Relaxed structures from a DFT study of Al(Me-amd)(CH3) adsorbed on Ru(0001)

They can include metastable forms and reference structures, such as a clean host or a free molecule. Learned potentials proposed many of the starting structures, and made any amorphous part.

A slab (AlC5H12N2Ru64), relaxed in rev-vdW-DF2 with the first 32 atoms held:
84
Lattice="10.8425 0 0 -5.4212 9.3898 0 0 0 25" pbc="T T F"
Ru 0 1.565 6
Ru 2.711 1.565 6
Ru 5.421 1.565 6
Ru 8.132 1.565 6
Ru -1.355 3.912 6
Ru 1.355 3.912 6
Ru 4.066 3.912 6
Ru 6.777 3.912 6
Ru -2.711 6.26 6
Ru 0 6.26 6
Ru 2.711 6.26 6
Ru 5.421 6.26 6
Ru -4.066 8.607 6
Ru -1.355 8.607 6
Ru 1.355 8.607 6
Ru 4.066 8.607 6
Ru 1.355 0.783 8.138
Ru 4.066 0.783 8.138
Ru 6.777 0.783 8.138
Ru 9.487 0.783 8.138
Ru 0 3.13 8.138
Ru 2.711 3.13 8.138
Ru 5.421 3.13 8.138
Ru 8.132 3.13 8.138
Ru -1.355 5.477 8.138
Ru 1.355 5.477 8.138
Ru 4.066 5.477 8.138
Ru 6.777 5.477 8.138
Ru -2.711 7.825 8.138
Ru 0 7.825 8.138
Ru 2.711 7.825 8.138
Ru 5.421 7.825 8.138
Ru 2.723 6.253 10.248
Ru 1.362 8.61 10.247
Ru 0.016 1.556 10.264
Ru 2.715 1.562 10.253
Ru 5.429 1.563 10.272
Ru 8.124 1.559 10.268
Ru -1.349 3.909 10.265
Ru 1.364 3.903 10.274
Ru 4.074 3.905 10.271
Ru 6.789 3.912 10.279
Ru 5.42 6.245 10.269
Ru -2.705 6.255 10.264
Ru 0.005 6.256 10.264
Ru -4.06 8.612 10.263
Ru -1.354 8.607 10.276
Ru 4.062 8.598 10.266
Ru 4.071 0.777 12.328
Ru 6.75 0.774 12.336
Ru 2.714 3.133 12.331
Ru 5.428 3.129 12.333
Ru 8.116 3.148 12.323
Ru 0.024 3.166 12.322
Ru 6.784 5.449 12.322
Ru -1.35 5.479 12.33
Ru 1.363 5.491 12.332
Ru 4.05 5.453 12.335
Ru -2.667 7.82 12.322
Ru 0.019 7.824 12.333
Ru 2.661 7.79 12.345
Ru 1.338 0.767 12.428
Ru 9.505 0.823 12.369
Ru 5.467 7.816 12.371
C 0.514 0.297 14.423
N 9.97 0.81 14.446
N 5.69 8.229 14.446
Al 3.742 8.418 14.579
H -0.551 2.892 14.822
H -3.188 7.471 14.827
H 8.634 2.288 15.082
H 6.304 6.335 15.088
C -1.145 2.029 15.196
C -4.233 7.387 15.2
H 2.429 0.385 15.423
H 1.544 1.915 15.421
C 1.429 0.828 15.511
H -0.923 1.899 16.27
H -4.237 7.646 16.273
C 2.888 7.926 16.282
H 1.873 8.348 16.341
H 2.794 6.832 16.363
H 1.026 0.596 16.517
H 3.468 8.29 17.146

A slab (AlC5H12N2Ru64), relaxed in rev-vdW-DF2 with the first 32 atoms held:
84
Lattice="10.8425 0 0 -5.4212 9.3898 0 0 0 25" pbc="T T F"
Ru 0 1.565 6
Ru 2.711 1.565 6
Ru 5.421 1.565 6
Ru 8.132 1.565 6
Ru -1.355 3.912 6
Ru 1.355 3.912 6
Ru 4.066 3.912 6
Ru 6.777 3.912 6
Ru -2.711 6.26 6
Ru 0 6.26 6
Ru 2.711 6.26 6
Ru 5.421 6.26 6
Ru -4.066 8.607 6
Ru -1.355 8.607 6
Ru 1.355 8.607 6
Ru 4.066 8.607 6
Ru 1.355 0.783 8.138
Ru 4.066 0.783 8.138
Ru 6.777 0.783 8.138
Ru 9.487 0.783 8.138
Ru 0 3.13 8.138
Ru 2.711 3.13 8.138
Ru 5.421 3.13 8.138
Ru 8.132 3.13 8.138
Ru -1.355 5.477 8.138
Ru 1.355 5.477 8.138
Ru 4.066 5.477 8.138
Ru 6.777 5.477 8.138
Ru -2.711 7.825 8.138
Ru 0 7.825 8.138
Ru 2.711 7.825 8.138
Ru 5.421 7.825 8.138
Ru -1.345 8.599 10.25
Ru 0.006 1.567 10.269
Ru 2.721 1.558 10.267
Ru 5.431 1.561 10.263
Ru 8.141 1.562 10.276
Ru -1.354 3.908 10.272
Ru 1.358 3.907 10.268
Ru 4.077 3.907 10.271
Ru 6.787 3.902 10.255
Ru -2.707 6.259 10.278
Ru 0.008 6.258 10.275
Ru 2.713 6.253 10.268
Ru 5.43 6.263 10.251
Ru -4.063 8.601 10.253
Ru 1.368 8.606 10.279
Ru 4.069 8.608 10.274
Ru 1.363 0.77 12.333
Ru 4.07 0.772 12.335
Ru 6.767 0.762 12.327
Ru 9.513 0.757 12.322
Ru 0.044 3.109 12.32
Ru 2.718 3.124 12.332
Ru 5.409 3.135 12.326
Ru 1.385 5.47 12.322
Ru 4.077 5.478 12.331
Ru 6.707 5.45 12.331
Ru 0.01 7.847 12.326
Ru 2.72 7.817 12.33
Ru 5.426 7.826 12.338
Ru -2.694 7.881 12.349
Ru 8.145 3.136 12.399
Ru -1.319 5.454 12.402
Al -3.032 6.4 14.389
N 8.396 3.202 14.508
N -1.321 5.249 14.595
H 6.895 1.76 14.73
H -0.259 7.043 14.861
H 0.724 5.588 15.134
C 7.815 2.076 15.249
C -1.643 4.023 15.152
H 8.499 1.209 15.268
C -0.278 6.029 15.291
H 7.536 2.358 16.276
C -3.595 6.723 16.251
H 6.333 7.334 16.259
H -0.478 6.12 16.37
C -1.07 3.675 16.5
H 0.016 3.84 16.488
H -1.245 2.627 16.756
H 7.022 5.774 16.766
H -2.826 7.256 16.834
H -1.492 4.309 17.297

A slab (AlC5H12N2Ru64), relaxed in rev-vdW-DF2 with the first 32 atoms held:
84
Lattice="10.8425 0 0 -5.4212 9.3898 0 0 0 25" pbc="T T F"
Ru 0 1.565 6
Ru 2.711 1.565 6
Ru 5.421 1.565 6
Ru 8.132 1.565 6
Ru -1.355 3.912 6
Ru 1.355 3.912 6
Ru 4.066 3.912 6
Ru 6.777 3.912 6
Ru -2.711 6.26 6
Ru 0 6.26 6
Ru 2.711 6.26 6
Ru 5.421 6.26 6
Ru -4.066 8.607 6
Ru -1.355 8.607 6
Ru 1.355 8.607 6
Ru 4.066 8.607 6
Ru 1.355 0.783 8.138
Ru 4.066 0.783 8.138
Ru 6.777 0.783 8.138
Ru 9.487 0.783 8.138
Ru 0 3.13 8.138
Ru 2.711 3.13 8.138
Ru 5.421 3.13 8.138
Ru 8.132 3.13 8.138
Ru -1.355 5.477 8.138
Ru 1.355 5.477 8.138
Ru 4.066 5.477 8.138
Ru 6.777 5.477 8.138
Ru -2.711 7.825 8.138
Ru 0 7.825 8.138
Ru 2.711 7.825 8.138
Ru 5.421 7.825 8.138
Ru 6.773 3.913 10.249
Ru 0.007 6.247 10.231
Ru 0.008 1.556 10.274
Ru 2.716 1.566 10.261
Ru 5.431 1.572 10.266
Ru 8.138 1.552 10.259
Ru -1.341 3.908 10.269
Ru 1.364 3.903 10.276
Ru 4.081 3.908 10.265
Ru 5.429 6.247 10.265
Ru -2.704 6.257 10.27
Ru 2.717 6.26 10.276
Ru -4.059 8.6 10.266
Ru -1.352 8.601 10.263
Ru 1.367 8.61 10.276
Ru 4.068 8.605 10.272
Ru 1.327 0.777 12.319
Ru 9.509 0.761 12.33
Ru 0.012 3.128 12.324
Ru 2.697 3.162 12.316
Ru 8.175 3.156 12.293
Ru -1.343 5.49 12.322
Ru 1.356 5.479 12.327
Ru 4.07 5.489 12.332
Ru 6.777 5.497 12.329
Ru -2.725 7.791 12.331
Ru 0.002 7.771 12.323
Ru 2.727 7.823 12.346
Ru 5.422 7.821 12.335
Ru 4.027 0.76 12.361
Ru 6.799 0.82 12.439
Ru 5.41 3.091 12.493
N 6.296 2.111 14.145
N 4.25 0.997 14.487
C 4.936 2.247 14.512
H 8.304 2.676 14.529
Al 0.19 8.959 14.466
H 2.24 1.543 14.989
C 7.316 2.689 15.036
H -2.761 9.217 15.173
C 3.042 0.851 15.306
H 7.085 3.723 15.324
H 5.034 4.217 15.394
H 3.459 3.431 15.528
C 4.542 3.253 15.566
H 7.417 2.06 15.939
H 1.701 8.027 16.325
C 0.739 8.562 16.314
H 3.263 1.012 16.376
H 4.8 2.888 16.579
H -0.006 7.914 16.805
H 6.263 0.082 16.928

A slab (AlC5H12N2Ru64), relaxed in rev-vdW-DF2 with the first 32 atoms held:
84
Lattice="10.8425 0 0 -5.4212 9.3898 0 0 0 25" pbc="T T F"
Ru 0 1.565 6
Ru 2.711 1.565 6
Ru 5.421 1.565 6
Ru 8.132 1.565 6
Ru -1.355 3.912 6
Ru 1.355 3.912 6
Ru 4.066 3.912 6
Ru 6.777 3.912 6
Ru -2.711 6.26 6
Ru 0 6.26 6
Ru 2.711 6.26 6
Ru 5.421 6.26 6
Ru -4.066 8.607 6
Ru -1.355 8.607 6
Ru 1.355 8.607 6
Ru 4.066 8.607 6
Ru 1.355 0.783 8.138
Ru 4.066 0.783 8.138
Ru 6.777 0.783 8.138
Ru 9.487 0.783 8.138
Ru 0 3.13 8.138
Ru 2.711 3.13 8.138
Ru 5.421 3.13 8.138
Ru 8.132 3.13 8.138
Ru -1.355 5.477 8.138
Ru 1.355 5.477 8.138
Ru 4.066 5.477 8.138
Ru 6.777 5.477 8.138
Ru -2.711 7.825 8.138
Ru 0 7.825 8.138
Ru 2.711 7.825 8.138
Ru 5.421 7.825 8.138
Ru 2.723 6.253 10.248
Ru 1.363 8.609 10.247
Ru 0.016 1.556 10.264
Ru 2.715 1.562 10.252
Ru 5.429 1.563 10.272
Ru 8.124 1.559 10.268
Ru -1.349 3.908 10.265
Ru 1.364 3.903 10.274
Ru 4.074 3.904 10.271
Ru 6.789 3.912 10.279
Ru 5.42 6.245 10.269
Ru -2.705 6.255 10.264
Ru 0.005 6.256 10.263
Ru -4.06 8.612 10.263
Ru -1.354 8.607 10.276
Ru 4.062 8.598 10.265
Ru 4.071 0.777 12.328
Ru 6.75 0.774 12.336
Ru 2.714 3.132 12.331
Ru 5.428 3.129 12.332
Ru 8.116 3.148 12.323
Ru 0.024 3.166 12.322
Ru 6.784 5.448 12.322
Ru -1.35 5.479 12.33
Ru 1.363 5.49 12.332
Ru 4.05 5.453 12.335
Ru -2.667 7.82 12.322
Ru 0.019 7.824 12.332
Ru 2.661 7.79 12.345
Ru 1.338 0.766 12.429
Ru 9.506 0.823 12.369
Ru 5.466 7.815 12.37
C 0.515 0.293 14.423
N 9.972 0.81 14.446
N 5.686 8.225 14.445
Al 3.739 8.42 14.58
H -0.54 2.892 14.817
H -3.194 7.462 14.827
H 8.643 2.294 15.081
H 6.294 6.33 15.086
C -1.137 2.031 15.194
C -4.24 7.38 15.199
H 2.43 0.373 15.422
H 1.552 1.907 15.42
C 1.432 0.82 15.51
H -0.914 1.903 16.268
H 2.745 6.846 16.35
H -4.244 7.639 16.273
C 2.882 7.936 16.283
H 1.886 8.397 16.357
H 1.028 0.59 16.517
H 3.483 8.265 17.147

A slab (AlC5H12N2Ru64), relaxed in rev-vdW-DF2 with the first 32 atoms held:
84
Lattice="10.8425 0 0 -5.4212 9.3898 0 0 0 25" pbc="T T F"
Ru 0 1.565 6
Ru 2.711 1.565 6
Ru 5.421 1.565 6
Ru 8.132 1.565 6
Ru -1.355 3.912 6
Ru 1.355 3.912 6
Ru 4.066 3.912 6
Ru 6.777 3.912 6
Ru -2.711 6.26 6
Ru 0 6.26 6
Ru 2.711 6.26 6
Ru 5.421 6.26 6
Ru -4.066 8.607 6
Ru -1.355 8.607 6
Ru 1.355 8.607 6
Ru 4.066 8.607 6
Ru 1.355 0.783 8.138
Ru 4.066 0.783 8.138
Ru 6.777 0.783 8.138
Ru 9.487 0.783 8.138
Ru 0 3.13 8.138
Ru 2.711 3.13 8.138
Ru 5.421 3.13 8.138
Ru 8.132 3.13 8.138
Ru -1.355 5.477 8.138
Ru 1.355 5.477 8.138
Ru 4.066 5.477 8.138
Ru 6.777 5.477 8.138
Ru -2.711 7.825 8.138
Ru 0 7.825 8.138
Ru 2.711 7.825 8.138
Ru 5.421 7.825 8.138
Ru 0.009 1.559 10.238
Ru 2.727 1.563 10.249
Ru -0.003 6.259 10.247
Ru -4.071 8.585 10.248
Ru 8.154 1.548 10.281
Ru 5.432 1.568 10.269
Ru -1.361 3.928 10.262
Ru 1.361 3.922 10.285
Ru 4.064 3.913 10.282
Ru 6.77 3.91 10.276
Ru 5.428 6.246 10.28
Ru -2.705 6.257 10.272
Ru 2.725 6.258 10.257
Ru -1.35 8.609 10.27
Ru 1.363 8.607 10.267
Ru 4.069 8.612 10.27
Ru 1.403 0.753 12.321
Ru 4.111 0.764 12.323
Ru 6.775 0.778 12.336
Ru 5.422 3.129 12.333
Ru 8.081 3.149 12.319
Ru -1.362 5.491 12.337
Ru 4.063 5.483 12.346
Ru 6.784 5.484 12.337
Ru 1.371 5.557 12.331
Ru -2.702 7.824 12.321
Ru 0 7.819 12.332
Ru 2.715 7.839 12.335
Ru 5.407 7.791 12.325
Ru 9.559 0.828 12.421
Ru -0.067 3.145 12.374
Ru 2.693 3.076 12.433
N -0.329 1.898 14.05
C 1.021 1.369 14.311
Al 1.255 4.26 14.448
N 1.983 2.472 14.516
H 8.794 2.768 14.921
H 3.711 1.317 15.028
H -5.155 8.929 15.14
C -1.161 2.199 15.236
C 1.05 0.278 15.368
C 3.125 2.183 15.395
H 3.799 3.052 15.402
H -3.411 9.138 15.377
H 9.344 1.267 15.718
H -0.601 2.8 15.976
C 1.015 5.064 16.231
H -0.01 5.453 16.332
H 1.697 5.922 16.342
H 0.863 0.682 16.381
H 2.795 1.976 16.427
H 1.207 4.36 17.055
